Relaxed crystal structures

Al4TiO8 (R-3m), relaxed in HSE06:
{"group": "R-3m", "cell": {"a": 5.559, "c": 13.967}, "sites": [["Ti", "3a", 0, 0, 0], ["Al", "3b", 0, 0, 0.5], ["Al", "9d", 0.5, 0, 0.5], ["O", "6c", 0, 0, 0.2293], ["O", "18h", 0.1614, 0.8386, 0.0905]]}

Mg2Ti3O8 (R-3m), relaxed in HSE06:
{"group": "R-3m", "cell": {"a": 5.929, "c": 14.846}, "sites": [["Mg", "3a", 0, 0, 0], ["Mg", "3b", 0, 0, 0.5], ["Ti", "9d", 0.5, 0, 0.5], ["O", "6c", 0, 0, 0.2329], ["O", "18h", 0.1541, 0.8459, 0.0975]]}

Mg2Mn3O8 (R-3m), relaxed in HSE06:
{"group": "R-3m", "cell": {"a": 5.745, "c": 14.756}, "sites": [["Mg", "3a", 0, 0, 0], ["Mg", "3b", 0, 0, 0.5], ["Mn", "9d", 0.5, 0, 0.5], ["O", "6c", 0, 0, 0.2317], ["O", "18h", 0.1535, 0.8465, 0.0985]]}

LiMn3AlO8 (R-3m), relaxed in HSE06:
{"group": "R-3m", "cell": {"a": 5.696, "c": 13.746}, "sites": [["Al", "3a", 0, 0, 0], ["Li", "3b", 0, 0, 0.5], ["Mn", "9d", 0.5, 0, 0.5], ["O", "6c", 0, 0, 0.2363], ["O", "18h", 0.1487, 0.8513, 0.0899]]}

MgAl3SbO8 (R-3m), relaxed in r2SCAN:
{"group": "R-3m", "cell": {"a": 5.708, "c": 14.454}, "sites": [["Sb", "3a", 0, 0, 0], ["Mg", "3b", 0, 0, 0.5], ["Al", "9d", 0.5, 0, 0.5], ["O", "6c", 0, 0, 0.2269], ["O", "18h", 0.1546, 0.8454, 0.0901]]}

Co3AlTiO8 (R-3m), relaxed in HSE06:
{"group": "R-3m", "cell": {"a": 5.582, "c": 13.479}, "sites": [["Ti", "3a", 0, 0, 0], ["Al", "3b", 0, 0, 0.5], ["Co", "9d", 0.5, 0, 0.5], ["O", "6c", 0, 0, 0.2361], ["O", "18h", 0.1625, 0.8375, 0.0907]]}

NaMn3AlO8 (R-3m), relaxed in HSE06:
{"group": "R-3m", "cell": {"a": 5.838, "c": 13.72}, "sites": [["Al", "3a", 0, 0, 0], ["Na", "3b", 0, 0, 0.5], ["Mn", "9d", 0.5, 0, 0.5], ["O", "6c", 0, 0, 0.2359], ["O", "18h", 0.1432, 0.8568, 0.0896]]}

CaBeMn3O8 (R-3m), relaxed in HSE06:
{"group": "R-3m", "cell": {"a": 5.957, "c": 12.906}, "sites": [["Be", "3a", 0, 0, 0], ["Ca", "3b", 0, 0, 0.5], ["Mn", "9d", 0.5, 0, 0.5], ["O", "6c", 0, 0, 0.2416], ["O", "18h", 0.1402, 0.8598, 0.0882]]}

NaAlGe3O8 (R-3m), relaxed in HSE06:
{"group": "R-3m", "cell": {"a": 5.843, "c": 13.793}, "sites": [["Al", "3a", 0, 0, 0], ["Na", "3b", 0, 0, 0.5], ["Ge", "9d", 0.5, 0, 0.5], ["O", "6c", 0, 0, 0.2377], ["O", "18h", 0.1444, 0.8556, 0.0897]]}

NaMn3AlO8 (P-1), relaxed in HSE06:
{"group": "P-1", "cell": {"a": 6.975, "b": 6.961, "c": 5.668, "alpha": 78.24, "beta": 78.36, "gamma": 88.86}, "sites": [["Na", "2i", 0.0876, 0.9423, 0.2384], ["Al", "2i", 0.5152, 0.8165, 0.9186], ["Mn", "2i", 0.52, 0.8228, 0.412], ["Mn", "2i", 0.1858, 0.5171, 0.826], ["Mn", "2i", 0.1842, 0.511, 0.3256], ["O", "2i", 0.3551, 0.0457, 0.8982], ["O", "2i", 0.3549, 0.0421, 0.4014], ["O", "2i", 0.9483, 0.3556, 0.9222], ["O", "2i", 0.948, 0.3543, 0.426], ["O", "2i", 0.7122, 0.6261, 0.9155], ["O", "2i", 0.713, 0.6267, 0.4138], ["O", "2i", 0.3847, 0.6989, 0.7287], ["O", "2i", 0.3775, 0.7041, 0.2303]]}

NaMn3AlO8 (P21), relaxed in HSE06:
{"group": "P2_1", "cell": {"a": 9.784, "b": 5.671, "c": 9.522, "beta": 89.61}, "sites": [["Na", "2a", 0.0741, 0.25, 0.0084], ["Na", "2a", 0.5792, 0.0166, 0.5093], ["Al", "2a", 0.3555, 0.0142, 0.1669], ["Al", "2a", 0.8373, 0.5137, 0.3498], ["Mn", "2a", 0.3495, 0.5144, 0.1662], ["Mn", "2a", 0.8391, 0.0146, 0.3451], ["Mn", "2a", 0.8511, 0.2676, 0.6719], ["Mn", "2a", 0.8499, 0.7607, 0.6697], ["Mn", "2a", 0.3356, 0.2644, 0.8441], ["Mn", "2a", 0.3326, 0.7641, 0.8473], ["O", "2a", 0.1569, 0.0157, 0.1974], ["O", "2a", 0.1558, 0.5123, 0.1946], ["O", "2a", 0.7983, 0.0121, 0.1496], ["O", "2a", 0.794, 0.5165, 0.1516], ["O", "2a", 0.658, 0.2602, 0.6998], ["O", "2a", 0.6575, 0.7681, 0.6992], ["O", "2a", 0.2933, 0.269, 0.6506], ["O", "2a", 0.2922, 0.7596, 0.6525], ["O", "2a", 0.5441, 0.0156, 0.1737], ["O", "2a", 0.5425, 0.5129, 0.1734], ["O", "2a", 0.841, 0.0153, 0.5429], ["O", "2a", 0.8412, 0.5129, 0.5447], ["O", "2a", 0.0405, 0.2631, 0.6716], ["O", "2a", 0.0399, 0.7648, 0.6713], ["O", "2a", 0.3405, 0.2637, 0.0404], ["O", "2a", 0.3444, 0.7644, 0.0412]]}

NaMn3AlO8 (R-3m), relaxed in HSE06:
{"group": "R-3m", "cell": {"a": 5.656, "c": 17.133}, "sites": [["Na", "3a", 0, 0, 0], ["Al", "3b", 0, 0, 0.5], ["Mn", "9d", 0.5, 0, 0.5], ["O", "6c", 0, 0, 0.2227], ["O", "18h", 0.1648, 0.8352, 0.1107]]}
